Relaxed structures: GeI2 on SnSe2

In the stack, the two sheets are strained by up to about 3% to share a cell.

The stack (Ge7I14Se18Sn9), relaxed in r2SCAN+rVV10:
48
Lattice="11.3218 0 0 -5.6609 9.805 0 0 0 24.2733" pbc="T T F"
Se 0.002 2.181 6.98
Se 3.774 2.179 6.987
Se 7.545 2.18 6.985
Se -1.884 5.447 6.986
Se 5.662 5.445 6.988
Se 1.889 5.451 6.986
Se -3.772 8.711 6.983
Se -0.003 8.715 6.986
Se 3.771 8.715 6.981
Sn 0 -0.001 8.569
Sn 7.546 0 8.577
Sn -1.887 3.27 8.575
Sn 1.888 3.269 8.579
Sn 5.661 3.268 8.586
Sn -3.773 6.536 8.582
Sn 0 6.537 8.583
Sn 3.773 6.536 8.58
Sn -1.886 9.804 8.58
Se 1.886 1.076 10.167
Se 5.662 1.092 10.18
Se 9.439 1.098 10.159
Se 0.011 4.354 10.175
Se 3.773 4.355 10.182
Se 7.553 4.362 10.18
Se -1.89 7.622 10.181
Se 1.883 7.634 10.178
Se 5.648 7.627 10.17
I 9.201 0.627 13.817
I 1.927 2.052 13.805
I 5.967 3.435 13.786
I -1.317 4.842 13.793
I 2.74 6.237 13.789
I 6.793 7.641 13.8
I -0.497 9.039 13.787
Ge 0.308 0.168 15.528
Ge 4.357 1.572 15.521
Ge 8.395 2.972 15.525
Ge 1.119 4.373 15.522
Ge 5.161 5.772 15.522
Ge -2.116 7.174 15.521
Ge 1.928 8.575 15.525
I 6.779 1.103 17.254
I -0.5 2.505 17.254
I 3.545 3.907 17.252
I 7.588 5.304 17.254
I 0.311 6.707 17.257
I 4.356 8.107 17.254
I -2.925 9.51 17.255
